Relaxed structures from a DFT study of the gas-phase oxidative addition Mo(CH2CHCH2)Cp(CO) + HCl → MoH(CH2CHCH2)CpCl(CO)

They can include metastable forms and fragments. Learned potentials proposed many of the starting structures.

A free molecule (9 C, 1 Cl, 11 H, 1 Mo and 1 O atoms, singlet), relaxed in ωB97X-D3(BJ):
23
pbc="F F F"
Mo -0.343 0.362 -0.065
C -0.526 0.594 2.209
H -1.174 -0.13 2.71
H -0.779 1.641 2.387
C 0.782 0.202 1.865
H 1.076 -0.836 2.049
C 1.588 0.985 1.002
H 1.6 2.073 1.105
H 2.526 0.554 0.643
C -1.399 -1.475 -1.12
H -2.482 -1.56 -1.075
C -0.494 -2.006 -0.174
H -0.756 -2.607 0.695
C 0.818 -1.587 -0.548
H 1.743 -1.837 -0.031
C 0.716 -0.792 -1.72
H 1.546 -0.347 -2.266
C -0.675 -0.708 -2.073
H -1.098 -0.187 -2.929
C 0.092 1.892 -1.135
O 0.392 2.77 -1.829
Cl -2.716 0.942 0.075
H -0.439 2.056 0.227

The reactants' complex (9 C, 1 Cl, 11 H, 1 Mo and 1 O atoms, singlet), relaxed in ωB97X-D3(BJ):
23
pbc="F F F"
Mo -0.203 0.171 0.184
C 1.163 -1.1 1.396
H 1.731 -0.671 2.229
H 1.763 -1.746 0.744
C -0.193 -1.504 1.633
H -0.7 -1.36 2.592
C -0.872 -1.964 0.477
H -0.304 -2.546 -0.258
H -1.933 -2.227 0.545
C 0.108 1.884 -1.286
H -0.231 2.904 -1.111
C -0.59 0.875 -2.015
H -1.597 0.967 -2.422
C 0.234 -0.274 -2.119
H -0.028 -1.207 -2.616
C 1.442 -0.004 -1.425
H 2.287 -0.684 -1.327
C 1.379 1.33 -0.911
H 2.179 1.85 -0.388
C -0.055 1.319 1.749
O 0.058 2.03 2.656
Cl -2.736 0.45 0.481
H -2.903 1.507 1.194
